Relaxed point defects in SbMg2Cu3O6 (C2/m)

Each is one defect in a periodic cell, named by the atoms that it adds and removes. Nearby atoms may have rearranged, and its site needn't be the most stable one. Unless it was free, the lattice is the bulk crystal's, which may come from another functional.

Mg in place of one O atom (Cu24Mg17O47Sb8, charge -2), loosely relaxed in r2SCAN+rVV10:
96
Lattice="-10.6472 0 0.0274 -5.3236 9.226 0.0137 3.5722 0 -11.4618" pbc="T T T"
Mg 0.961 1.519 -11.452
Mg -7.046 3.07 -11.432
Mg -7.064 6.172 -11.407
Mg -9.708 7.646 -11.401
Mg -4.408 7.707 -11.427
Sb -12.38 9.201 -11.417
Sb -1.779 0.08 -11.273
O 0.096 3.129 -10.469
O -2.585 4.581 -10.454
O -5.214 6.051 -10.501
O -7.879 1.474 -10.393
O -5.215 2.973 -10.404
O -8.014 4.567 -10.36
O -10.572 6.064 -10.388
O -2.542 7.734 -10.384
O -10.668 9.209 -10.402
O -5.152 9.206 -10.361
O -7.98 7.57 -10.331
Mg -3.493 3.174 -9.406
Cu -2.192 1.231 -8.762
Cu -5.262 6.007 -8.666
Cu -5.311 0.023 -8.572
Cu 0.119 0.043 -8.579
Cu -7.96 1.43 -8.56
Cu -5.836 2.962 -8.612
Cu -0.212 3.017 -8.633
Cu -2.329 5.196 -8.641
Cu -10.571 6.093 -8.553
Cu -2.615 7.779 -8.564
Cu -7.993 4.593 -8.539
Cu -8.036 7.683 -8.534
O -2.698 1.391 -6.754
O -5.42 3.1 -6.775
O -0.049 3.113 -6.762
O -2.581 4.655 -6.807
O -5.361 6.052 -6.8
O -8.034 1.464 -6.719
O -7.949 4.598 -6.704
O -10.663 6.104 -6.713
O -8.039 7.697 -6.702
O -2.691 7.739 -6.734
O -10.603 9.199 -6.71
O -5.252 9.205 -6.734
Mg -3.551 3.035 -5.81
Mg -6.211 7.66 -5.757
Mg -6.215 1.516 -5.696
Mg -0.913 1.517 -5.742
Mg -8.889 3.062 -5.691
Sb -6.214 4.585 -5.72
Sb -0.899 4.598 -5.747
Mg -3.553 6.133 -5.746
Mg -11.525 7.678 -5.671
Sb -8.872 9.212 -5.678
Sb -3.555 9.207 -5.695
Mg -8.878 6.144 -5.646
O -4.476 4.582 -4.752
O -9.746 1.47 -4.692
O -4.419 1.494 -4.697
O -7.072 3.114 -4.674
O -1.777 3.119 -4.732
O -9.842 4.595 -4.687
O -12.392 6.088 -4.68
O -7.034 6.086 -4.713
O -4.409 7.707 -4.705
O -12.494 9.21 -4.665
O -7.126 9.177 -4.677
O -9.731 7.742 -4.621
Cu -9.834 1.435 -2.861
Cu -1.805 3.127 -2.876
Cu -10.031 4.61 -2.865
Cu -4.357 4.622 -2.907
Cu -6.892 6.326 -2.898
Cu -4.374 1.486 -2.849
Cu -6.868 2.814 -2.849
Cu -12.425 6.085 -2.83
Cu -4.441 7.729 -2.849
Cu -9.814 7.832 -2.758
Cu -12.444 9.13 -2.817
Cu -7.031 9.199 -2.841
O -10.034 4.639 -1.063
O -4.299 4.668 -1.07
O -6.955 6.422 -1.095
O -1.662 0.024 -1.017
O -9.838 1.467 -1.031
O -4.305 1.469 -1.032
O -6.828 2.644 -1.038
O -1.791 3.11 -1.027
O -12.465 6.093 -0.988
O -4.422 7.747 -1.002
O -12.413 9.083 -1.004
O -9.82 7.811 -0.912
Sb -7.988 4.676 -0.444
Mg -8.043 1.425 -0.171
Mg -5.16 3.095 -0.182
Sb -13.254 4.603 0.027
Mg -5.291 6.15 -0.005

Mg in place of one O atom (Cu24Mg17O47Sb8, charge -4), loosely relaxed in r2SCAN+rVV10:
96
Lattice="-10.6472 0 0.0274 -5.3236 9.226 0.0137 3.5722 0 -11.4618" pbc="T T T"
Mg -1.682 3.055 -11.383
Sb -1.839 0.028 -11.283
Mg 0.803 1.483 -11.258
Sb -9.701 4.631 -11.134
O -5.279 3.055 -10.505
O -5.23 6.042 -10.473
O -2.65 7.688 -10.496
O -10.768 9.221 -10.489
O -7.939 1.454 -10.432
O -7.707 4.624 -10.419
O -2.718 4.599 -10.424
O -10.719 6.354 -10.389
O -8.022 7.54 -10.429
O -5.265 8.972 -10.418
O -0.544 2.375 -9.847
Cu -3.353 1.202 -9.252
Cu 0.502 3.749 -8.804
Cu -2.531 7.551 -8.659
Cu -5.355 0.007 -8.619
Cu -7.732 1.703 -8.632
Cu -5.096 2.932 -8.601
Cu -7.738 4.631 -8.591
Cu -2.705 4.645 -8.573
Cu -5.245 6.069 -8.624
Cu -10.713 6.288 -8.558
Cu -8.082 7.775 -8.615
Cu -5.326 8.776 -8.611
Mg -1.213 1.8 -8.081
O -0.436 0.198 -6.952
O -0.078 3.159 -6.879
O -2.434 7.455 -6.852
O -7.75 1.838 -6.838
O -5.293 6.129 -6.779
O -8.045 7.768 -6.758
O -5.225 0.033 -6.743
O -5.241 3.204 -6.723
O -2.569 4.596 -6.722
O -7.846 4.704 -6.749
O -10.601 6.104 -6.716
O -2.622 1.604 -6.608
Sb 1.856 0.043 -6.061
Sb -3.509 0.065 -5.761
Mg -8.805 3.119 -5.769
Mg -6.182 7.758 -5.795
Mg -6.15 1.594 -5.699
Sb -11.492 4.629 -5.723
Sb -6.138 4.661 -5.725
Mg -8.82 6.199 -5.711
Mg -3.484 6.198 -5.703
Mg -11.476 7.709 -5.674
Mg -3.502 3.119 -5.64
Mg -0.86 1.529 -5.433
O -7.107 0.035 -4.777
O -4.41 7.756 -4.79
O -4.369 1.513 -4.659
O -9.657 1.596 -4.74
O -6.996 3.21 -4.658
O -9.753 4.624 -4.746
O -7.01 6.15 -4.719
O -9.67 7.79 -4.679
O -1.677 3.202 -4.609
O -4.445 4.669 -4.644
O -12.309 6.083 -4.626
O -7.164 9.182 -4.639
Cu -4.494 7.777 -2.968
Cu -9.742 1.508 -2.925
Cu -9.683 4.553 -2.913
Cu -7.048 6.059 -2.886
Cu -12.48 9.221 -2.931
Cu -4.361 1.524 -2.808
Cu -6.982 3.134 -2.822
Cu -4.395 4.591 -2.776
Cu -12.444 5.953 -2.787
Cu -9.793 7.857 -2.839
Cu -7.182 9.2 -2.82
Cu -1.829 3.171 -2.745
O -9.897 1.461 -1.092
O -9.65 4.564 -1.09
O -7.136 6.019 -1.056
O -4.555 7.735 -1.128
O -12.489 9.179 -1.108
O -4.422 1.535 -0.99
O -7.062 3.037 -0.972
O -12.498 5.998 -0.952
O -9.881 7.764 -1.015
O -7.11 9.21 -1.005
O -1.878 3.071 -0.904
O -4.38 4.577 -0.928
Mg -8.102 1.468 -0.189
Mg -10.637 6.143 -0.05
Mg -8.03 7.618 -0.09
Mg -13.34 7.668 -0.07
Mg -10.679 3.05 -0.034
Sb -7.981 4.539 0.004
Mg -5.32 6.13 -0.037
Sb -5.393 9.187 -0.038

Mg in place of one O atom (Cu24Mg17O47Sb8, charge +1, atomic moments summing to 0.7 μB), loosely relaxed in r2SCAN+rVV10:
96
Lattice="-10.6472 0 0.0274 -5.3236 9.226 0.0137 3.5722 0 -11.4618" pbc="T T T"
Sb -1.78 0.033 -11.244
O -5.375 0.006 -10.455
O -5.275 3.094 -10.457
O 0.06 3.141 -10.471
O -2.682 4.609 -10.454
O -5.255 6.069 -10.452
O -2.593 7.718 -10.458
O -7.916 1.474 -10.437
O -8.005 4.59 -10.44
O -10.587 6.09 -10.428
O -7.979 7.564 -10.4
O -5.192 9.172 -10.418
Cu -2.286 0.961 -8.872
Cu -5.872 3.073 -8.661
Cu -2.419 5.151 -8.663
Cu -5.306 0.033 -8.616
Cu -7.937 1.447 -8.601
Cu -0.02 3.12 -8.641
Cu -7.97 4.607 -8.606
Cu -10.607 6.086 -8.595
Cu -5.281 6.055 -8.622
Cu -8.026 7.622 -8.585
Cu -2.626 7.75 -8.62
Cu -5.184 9.2 -8.607
Mg -3.47 2.974 -7.94
O -2.706 1.453 -6.865
O -7.978 1.461 -6.76
O -5.25 3.125 -6.793
O -0.012 3.107 -6.803
O -2.599 4.517 -6.812
O -7.894 4.585 -6.771
O -10.66 6.079 -6.758
O -5.332 6.076 -6.788
O -8.008 7.704 -6.753
O -2.66 7.729 -6.779
O -10.573 9.211 -6.756
O -5.22 9.198 -6.779
Mg -0.854 1.508 -5.804
Sb -0.847 4.581 -5.768
Mg -3.53 6.146 -5.771
Mg -6.186 1.505 -5.724
Mg -8.839 3.05 -5.734
Sb -6.187 4.611 -5.75
Mg -8.853 6.137 -5.694
Mg -11.51 7.668 -5.7
Mg -6.188 7.675 -5.745
Sb -14.165 9.207 -5.706
Sb -8.86 9.196 -5.737
Mg -3.535 3.064 -5.268
O -1.809 0.009 -4.761
O -4.41 1.421 -4.659
O -9.703 1.472 -4.73
O -7.003 3.114 -4.718
O -1.656 3.086 -4.711
O -9.789 4.585 -4.719
O -4.491 4.669 -4.695
O -12.383 6.044 -4.732
O -7.036 6.079 -4.722
O -9.708 7.734 -4.672
O -4.379 7.722 -4.732
O -12.464 9.202 -4.675
Cu -1.739 0.017 -2.916
Cu -9.801 1.448 -2.896
Cu -7.032 3.095 -2.855
Cu -1.662 3.12 -2.867
Cu -9.733 4.568 -2.878
Cu -4.447 4.742 -2.864
Cu -12.427 6.034 -2.885
Cu -7.067 6.027 -2.883
Cu -4.423 7.746 -2.891
Cu -7.055 0.009 -2.828
Cu -4.501 1.374 -2.799
Cu -9.817 7.85 -2.811
O -9.847 1.474 -1.061
O -4.463 7.741 -1.053
O -7.026 9.212 -1.063
O -7.046 0.024 -0.98
O -4.498 1.501 -0.965
O -7.096 3.072 -0.984
O -1.812 3.12 -1.043
O -9.678 4.592 -1.043
O -4.351 4.657 -1.045
O -12.452 6.074 -1.047
O -7.132 6.064 -1.049
O -9.847 7.82 -0.96
Mg -8.079 1.511 -0.109
Mg -5.26 3.143 -0.094
Mg -7.998 7.674 -0.056
Mg -2.665 1.517 -0.033
Mg -10.661 3.065 -0.039
Sb -13.287 4.617 0.006
Sb -7.978 4.59 0.001
Mg -10.634 6.153 -0.044
Mg -5.313 6.163 -0.047
Mg -13.294 7.681 -0.012
Sb -5.337 9.208 -0.026

Mg in place of one O atom (Cu24Mg17O47Sb8, charge -1, atomic moments summing to 0.7 μB), loosely relaxed in r2SCAN+rVV10:
96
Lattice="-10.6472 0 0.0274 -5.3236 9.226 0.0137 3.5722 0 -11.4618" pbc="T T T"
Mg -7.075 6.175 -11.415
Mg -9.719 7.655 -11.405
Mg -4.419 7.706 -11.43
Sb -1.779 0.067 -11.258
O 0.074 3.124 -10.463
O -5.235 6.065 -10.492
O -7.903 1.469 -10.392
O -5.242 2.954 -10.389
O -2.565 4.546 -10.421
O -8.028 4.573 -10.368
O -10.575 6.069 -10.387
O -2.56 7.731 -10.385
O -10.681 9.212 -10.406
O -5.19 9.206 -10.36
O -7.976 7.595 -10.336
Mg -3.523 3.139 -9.423
Cu -2.301 1.078 -8.769
Cu -5.277 6.024 -8.66
Cu -5.3 0.03 -8.578
Cu 0.121 0.006 -8.573
Cu -7.964 1.427 -8.559
Cu -5.847 2.959 -8.595
Cu -0.092 3.097 -8.628
Cu -2.31 5.122 -8.624
Cu -10.567 6.092 -8.552
Cu -2.614 7.76 -8.563
Cu -7.994 4.597 -8.544
Cu -8.029 7.654 -8.534
O -2.679 1.403 -6.807
O -5.401 3.105 -6.77
O -0.039 3.119 -6.776
O -2.567 4.651 -6.8
O -5.349 6.057 -6.796
O -8.017 1.46 -6.717
O -7.934 4.602 -6.709
O -10.654 6.103 -6.712
O -8.03 7.705 -6.703
O -2.675 7.74 -6.73
O -10.581 9.206 -6.716
O -5.237 9.204 -6.731
Mg -0.894 1.52 -5.753
Mg -3.539 3.044 -5.802
Mg -6.2 1.519 -5.691
Mg -8.869 3.062 -5.694
Sb -6.204 4.593 -5.719
Sb -0.884 4.604 -5.741
Mg -3.541 6.139 -5.741
Mg -11.515 7.682 -5.667
Mg -6.196 7.664 -5.748
Sb -8.858 9.224 -5.695
Sb -3.536 9.206 -5.689
Mg -8.866 6.144 -5.641
O -4.466 4.585 -4.753
O -9.734 1.475 -4.699
O -4.382 1.492 -4.702
O -7.053 3.117 -4.677
O -1.758 3.118 -4.743
O -9.832 4.589 -4.691
O -12.379 6.084 -4.677
O -7.025 6.092 -4.711
O -4.397 7.714 -4.698
O -12.476 9.214 -4.65
O -7.13 9.202 -4.692
O -9.713 7.759 -4.629
Cu -9.848 1.439 -2.87
Cu -6.874 2.828 -2.852
Cu -1.795 3.135 -2.883
Cu -10.023 4.593 -2.868
Cu -4.361 4.643 -2.911
Cu -6.898 6.311 -2.895
Cu -4.393 1.445 -2.841
Cu -12.421 6.066 -2.829
Cu -4.445 7.737 -2.847
Cu -9.809 7.868 -2.763
Cu -12.391 9.165 -2.799
Cu -7.058 9.215 -2.848
O -10.034 4.637 -1.067
O -4.31 4.678 -1.074
O -6.972 6.404 -1.092
O -1.684 0.02 -1.021
O -4.353 1.449 -1.007
O -9.864 1.467 -1.041
O -6.852 2.661 -1.04
O -1.82 3.11 -1.032
O -12.472 6.099 -0.989
O -4.431 7.751 -1.003
O -12.382 9.113 -0.97
O -9.834 7.824 -0.913
Sb -8.011 4.681 -0.422
Mg -8.077 1.434 -0.188
Mg -5.17 3.112 -0.211
Mg -2.627 1.517 0.008
Mg -10.64 3.066 0.028
Sb -13.27 4.608 0.022
Mg -5.303 6.149 0.004
Sb -5.324 9.201 0.014

Mg in place of one O atom (Cu24Mg17O47Sb8, charge -3, atomic moments summing to 0.8 μB), loosely relaxed in r2SCAN+rVV10:
96
Lattice="-10.6472 0 0.0274 -5.3236 9.226 0.0137 3.5722 0 -11.4618" pbc="T T T"
Mg -1.689 3.077 -11.391
Sb -1.85 0.022 -11.276
Mg 0.791 1.489 -11.262
Sb -9.708 4.635 -11.139
O -5.433 0.021 -10.498
O -5.253 3.045 -10.486
O -5.235 6.051 -10.468
O -2.657 7.705 -10.49
O -7.95 1.463 -10.427
O -7.715 4.631 -10.418
O -2.719 4.604 -10.414
O -10.716 6.362 -10.386
O -8.016 7.56 -10.427
O -5.309 8.984 -10.426
O -0.585 2.377 -9.848
Cu -3.309 1.132 -9.314
Cu 0.486 3.752 -8.815
Cu -2.539 7.555 -8.655
Cu -5.363 0.026 -8.622
Cu -7.747 1.702 -8.626
Cu -5.142 2.969 -8.605
Cu -7.751 4.639 -8.59
Cu -2.684 4.673 -8.57
Cu -5.247 6.075 -8.621
Cu -10.706 6.28 -8.556
Cu -8.076 7.722 -8.605
Cu -5.328 8.751 -8.614
Mg -1.159 1.788 -8.067
O -0.429 0.189 -6.958
O -0.069 3.157 -6.882
O -2.43 7.455 -6.851
O -5.216 0.038 -6.761
O -7.746 1.825 -6.834
O -5.288 6.123 -6.778
O -8.041 7.76 -6.757
O -2.644 1.589 -6.683
O -5.234 3.194 -6.736
O -2.561 4.591 -6.726
O -7.837 4.699 -6.747
O -10.594 6.097 -6.716
Sb -8.782 0.036 -6.014
Sb -3.505 0.062 -5.767
Mg -8.797 3.114 -5.765
Mg -6.174 7.754 -5.787
Mg -6.143 1.59 -5.695
Mg -3.496 3.108 -5.655
Sb -11.486 4.626 -5.72
Sb -6.131 4.653 -5.726
Mg -8.816 6.19 -5.699
Mg -3.478 6.192 -5.699
Mg -11.472 7.701 -5.675
Mg -0.849 1.525 -5.437
O -7.092 0.029 -4.769
O -4.404 7.75 -4.78
O -4.352 1.506 -4.657
O -9.65 1.592 -4.737
O -6.981 3.205 -4.661
O -9.752 4.615 -4.737
O -4.441 4.655 -4.651
O -7.001 6.143 -4.718
O -9.667 7.795 -4.683
O -1.679 3.186 -4.623
O -12.306 6.074 -4.624
O -7.165 9.192 -4.647
Cu -4.488 7.782 -2.959
Cu -7.113 0.001 -2.932
Cu -9.747 1.509 -2.924
Cu -9.683 4.54 -2.902
Cu -7.037 6.054 -2.884
Cu -4.402 1.479 -2.797
Cu -6.971 3.146 -2.824
Cu -1.829 3.166 -2.754
Cu -4.401 4.598 -2.78
Cu -12.447 5.946 -2.785
Cu -9.806 7.88 -2.84
Cu -7.186 9.211 -2.822
O -9.906 1.47 -1.09
O -9.647 4.558 -1.076
O -7.139 6.03 -1.053
O -4.547 7.758 -1.116
O -12.447 9.193 -1.082
O -4.481 1.499 -0.96
O -7.066 3.053 -0.971
O -9.901 7.784 -1.011
O -7.119 9.221 -1.004
O -1.896 3.07 -0.91
O -4.384 4.586 -0.932
O -12.5 6.005 -0.948
Mg -8.111 1.483 -0.225
Mg -10.639 6.144 -0.055
Mg -8.038 7.629 -0.093
Mg -13.345 7.675 -0.07
Mg -10.689 3.055 -0.03
Sb -7.979 4.555 0.01
Mg -5.323 6.144 -0.035
Sb -5.401 9.201 -0.035

Mg in place of one Cu atom (Cu23Mg17O48Sb8, charge +1), relaxed in r2SCAN+rVV10:
96
Lattice="-10.6472 0 0.0274 -5.3236 9.226 0.0137 3.5722 0 -11.4618" pbc="T T T"
O -5.365 0 -10.404
O -7.92 1.487 -10.405
O -2.6 1.477 -10.418
O -5.273 3.132 -10.413
O 0.078 3.123 -10.415
O -8.019 4.593 -10.4
O -2.698 4.612 -10.416
O -10.584 6.089 -10.396
O -5.262 6.091 -10.412
O -7.921 7.738 -10.404
O -2.602 7.746 -10.415
O -5.357 9.224 -10.412
Cu -2.647 1.439 -8.584
Mg -7.94 1.916 -8.569
Cu -5.282 3.19 -8.582
Cu -0.004 3.191 -8.585
Cu -2.646 4.633 -8.583
Cu -7.969 4.675 -8.571
Cu -10.644 6.077 -8.562
Cu -5.296 6.081 -8.577
Cu -2.646 7.714 -8.584
Cu -7.965 7.769 -8.57
Cu -10.593 9.19 -8.56
Cu -5.345 9.183 -8.579
O -5.37 3.121 -6.753
O -0.018 3.131 -6.754
O -2.69 7.745 -6.752
O -8.015 1.487 -6.735
O -2.692 1.477 -6.749
O -7.919 4.591 -6.742
O -2.593 4.61 -6.75
O -10.677 6.091 -6.727
O -5.355 6.087 -6.743
O -8.017 7.737 -6.735
O -10.581 9.225 -6.727
O -5.25 9.224 -6.75
Mg -6.205 1.527 -5.674
Mg -0.884 1.532 -5.726
Mg -3.54 3.067 -5.719
Sb -6.202 4.612 -5.703
Sb -0.883 4.613 -5.721
Mg -3.543 6.148 -5.713
Mg -8.871 6.152 -5.699
Mg -11.528 7.684 -5.693
Mg -6.206 7.684 -5.708
Sb -8.866 9.223 -5.702
Sb -3.542 9.222 -5.719
Mg -8.874 3.07 -5.639
O -9.727 1.466 -4.678
O -4.393 1.48 -4.693
O -7.051 3.133 -4.68
O -1.73 3.127 -4.706
O -9.817 4.618 -4.677
O -4.49 4.602 -4.698
O -12.382 6.093 -4.673
O -7.063 6.088 -4.692
O -9.72 7.744 -4.68
O -4.396 7.74 -4.697
O -12.483 9.217 -4.671
O -7.152 9.22 -4.689
Cu -4.432 1.452 -2.852
Cu -1.782 3.171 -2.867
Cu -4.432 4.602 -2.853
Cu -4.43 7.766 -2.852
Cu -9.756 1.421 -2.839
Cu -7.081 3.172 -2.838
Cu -9.754 4.634 -2.839
Cu -12.419 6.063 -2.83
Cu -7.094 6.063 -2.848
Cu -9.754 7.776 -2.84
Cu -12.423 9.208 -2.829
Cu -7.088 9.211 -2.848
O -9.783 1.468 -1
O -4.47 1.481 -1.01
O -7.134 3.129 -0.999
O -1.813 3.134 -1.026
O -9.692 4.619 -1.001
O -4.374 4.604 -1.009
O -12.448 6.089 -0.986
O -7.128 6.095 -1.006
O -9.79 7.745 -0.999
O -4.467 7.741 -1.008
O -12.358 9.22 -0.988
O -7.028 9.22 -1.006
Mg -7.979 1.533 0.018
Mg -2.658 1.529 -0.025
Mg -10.639 3.072 -0.042
Mg -5.324 3.069 0.014
Sb -7.979 4.615 0.015
Sb -2.663 4.613 -0.002
Mg -5.32 6.149 0.007
Mg -10.639 6.154 0.02
Mg -13.304 7.684 0.032
Mg -7.982 7.686 0.015
Sb -10.644 9.222 0.025
Sb -5.322 9.223 0.012

Mg in place of one Sb atom (Cu24Mg17O48Sb7, charge -3), loosely relaxed in r2SCAN+rVV10:
96
Lattice="-10.6472 0 0.0274 -5.3236 9.226 0.0137 3.5722 0 -11.4618" pbc="T T T"
O -5.276 0 -10.387
O -0.073 0 -10.411
O -2.6 1.491 -10.427
O -7.977 1.56 -10.376
O 0.044 3.134 -10.434
O -5.254 3.154 -10.4
O -8.024 4.624 -10.414
O -2.7 4.602 -10.428
O -10.577 6.071 -10.388
O -5.28 6.092 -10.421
O -7.923 7.735 -10.413
O -2.653 7.666 -10.39
Cu -5.245 0.001 -8.606
Cu 0.02 0 -8.586
Cu -2.67 1.449 -8.593
Cu -8.005 1.496 -8.595
Cu -5.308 3.153 -8.576
Cu 0.035 3.15 -8.599
Cu -7.971 4.592 -8.58
Cu -2.647 4.634 -8.593
Cu -10.634 6.072 -8.563
Cu -5.291 6.078 -8.586
Cu -2.681 7.731 -8.609
Cu -7.991 7.779 -8.579
O -5.246 0.001 -6.74
O 0.061 0.001 -6.74
O -8.012 1.482 -6.728
O -2.686 1.487 -6.74
O -5.345 3.131 -6.729
O -0.026 3.131 -6.748
O -7.914 4.61 -6.728
O -2.591 4.617 -6.741
O -10.669 6.097 -6.716
O -5.351 6.097 -6.735
O -8.009 7.741 -6.726
O -2.688 7.746 -6.742
Sb -3.54 0.001 -5.72
Sb 1.781 0.001 -5.732
Mg -6.203 1.534 -5.726
Mg -0.876 1.533 -5.712
Mg -8.863 3.065 -5.705
Mg -3.54 3.076 -5.718
Sb -6.201 4.613 -5.711
Sb -0.876 4.615 -5.725
Mg -8.863 6.151 -5.704
Mg -3.539 6.163 -5.719
Mg -11.526 7.693 -5.713
Mg -6.199 7.694 -5.697
O -7.141 0 -4.699
O -1.834 0.001 -4.698
O -9.715 1.483 -4.68
O -4.393 1.486 -4.696
O -7.053 3.13 -4.689
O -1.733 3.131 -4.709
O -9.811 4.609 -4.682
O -4.487 4.618 -4.695
O -12.377 6.097 -4.675
O -7.057 6.096 -4.694
O -9.717 7.742 -4.683
O -4.391 7.744 -4.693
Cu -7.096 0 -2.853
Cu -1.765 3.152 -2.861
Cu -1.835 0.002 -2.832
Cu -4.411 1.445 -2.843
Cu -9.725 1.501 -2.814
Cu -7.115 3.151 -2.838
Cu -9.756 4.588 -2.83
Cu -4.433 4.64 -2.843
Cu -12.441 6.078 -2.824
Cu -7.093 6.071 -2.847
Cu -4.398 7.726 -2.827
Cu -9.736 7.782 -2.831
O -1.806 0.001 -1.051
O -7.01 0.001 -1.027
O -4.481 1.49 -1.009
O -9.754 1.56 -1.032
O -7.125 3.133 -1.003
O -1.827 3.155 -1.036
O -9.706 4.623 -0.996
O -4.382 4.603 -1.01
O -12.449 6.092 -0.989
O -7.152 6.071 -1.021
O -9.805 7.735 -0.996
O -4.429 7.666 -1.046
Mg -0.004 0 -0.002
Mg -8.073 1.488 0.017
Mg -2.581 1.488 0.007
Mg -10.651 2.974 0.027
Mg -5.327 3.074 0.012
Sb -7.991 4.611 0.019
Sb -2.665 4.613 0.005
Mg -10.65 6.152 0.025
Mg -5.327 6.253 0.013
Mg -13.396 7.738 0.032
Mg -7.905 7.739 0.02
Sb -10.652 9.225 0.026

Mg in place of one Sb atom (Cu24Mg17O48Sb7, charge -2, atomic moments summing to 1.1 μB), loosely relaxed in r2SCAN+rVV10:
96
Lattice="-10.6472 0 0.0274 -5.3236 9.226 0.0137 3.5722 0 -11.4618" pbc="T T T"
Mg -4.496 1.487 -11.439
Mg -9.82 7.739 -11.425
O -5.283 0 -10.383
O -0.07 0 -10.411
O -2.601 1.49 -10.426
O -7.975 1.556 -10.375
O 0.046 3.133 -10.433
O -5.255 3.153 -10.399
O -8.023 4.623 -10.412
O -2.7 4.604 -10.426
O -10.579 6.072 -10.387
O -5.276 6.093 -10.419
O -7.924 7.735 -10.412
O -2.651 7.67 -10.389
Cu 0.012 0.001 -8.587
Cu -2.672 1.444 -8.593
Cu -8.006 1.484 -8.6
Cu -5.306 3.155 -8.576
Cu 0.036 3.151 -8.599
Cu -7.972 4.592 -8.58
Cu -2.648 4.635 -8.594
Cu -10.629 6.069 -8.563
Cu -5.289 6.076 -8.586
Cu -2.678 7.744 -8.615
Cu -7.993 7.784 -8.579
Cu -10.565 9.224 -8.592
O -5.247 0 -6.742
O 0.066 0.001 -6.743
O -8.013 1.479 -6.735
O -2.687 1.486 -6.743
O -5.348 3.131 -6.731
O -0.026 3.131 -6.75
O -7.914 4.609 -6.73
O -2.591 4.619 -6.744
O -10.671 6.096 -6.718
O -5.349 6.097 -6.737
O -8.01 7.742 -6.728
O -2.689 7.748 -6.75
Sb -3.54 0.001 -5.719
Sb 1.781 0.001 -5.732
Mg -6.201 1.533 -5.723
Mg -0.878 1.533 -5.716
Mg -8.864 3.066 -5.705
Mg -3.54 3.075 -5.718
Sb -6.201 4.613 -5.712
Sb -0.877 4.615 -5.725
Mg -8.864 6.153 -5.705
Mg -3.539 6.161 -5.719
Mg -11.524 7.693 -5.709
Mg -6.201 7.695 -5.701
O -7.147 0.001 -4.697
O -1.833 0.001 -4.697
O -9.714 1.481 -4.672
O -4.393 1.486 -4.694
O -7.055 3.13 -4.687
O -1.731 3.132 -4.707
O -9.811 4.608 -4.679
O -4.488 4.619 -4.693
O -12.378 6.098 -4.674
O -7.055 6.095 -4.693
O -9.716 7.742 -4.681
O -4.389 7.747 -4.687
Cu -1.771 3.158 -2.862
Cu -1.839 0.004 -2.832
Cu -4.411 1.441 -2.843
Cu -9.726 1.486 -2.808
Cu -7.117 3.151 -2.838
Cu -9.755 4.587 -2.83
Cu -4.433 4.64 -2.843
Cu -12.441 6.076 -2.824
Cu -7.095 6.069 -2.847
Cu -4.396 7.739 -2.822
Cu -9.735 7.786 -2.83
Cu -12.414 9.224 -2.838
O -1.799 0 -1.054
O -7.013 0 -1.028
O -4.481 1.49 -1.009
O -9.755 1.556 -1.033
O -7.129 3.133 -1.005
O -1.825 3.154 -1.037
O -9.705 4.622 -0.998
O -4.382 4.604 -1.011
O -12.452 6.093 -0.99
O -7.15 6.071 -1.023
O -9.804 7.736 -0.997
O -4.43 7.67 -1.047
Mg -0.003 0 -0.001
Mg -2.585 1.488 0.002
Mg -10.651 2.979 0.027
Mg -5.327 3.073 0.012
Sb -7.99 4.611 0.019
Sb -2.665 4.613 0.005
Mg -10.65 6.154 0.026
Mg -5.326 6.247 0.013
Mg -7.909 7.739 0.015
Sb -10.652 9.225 0.026
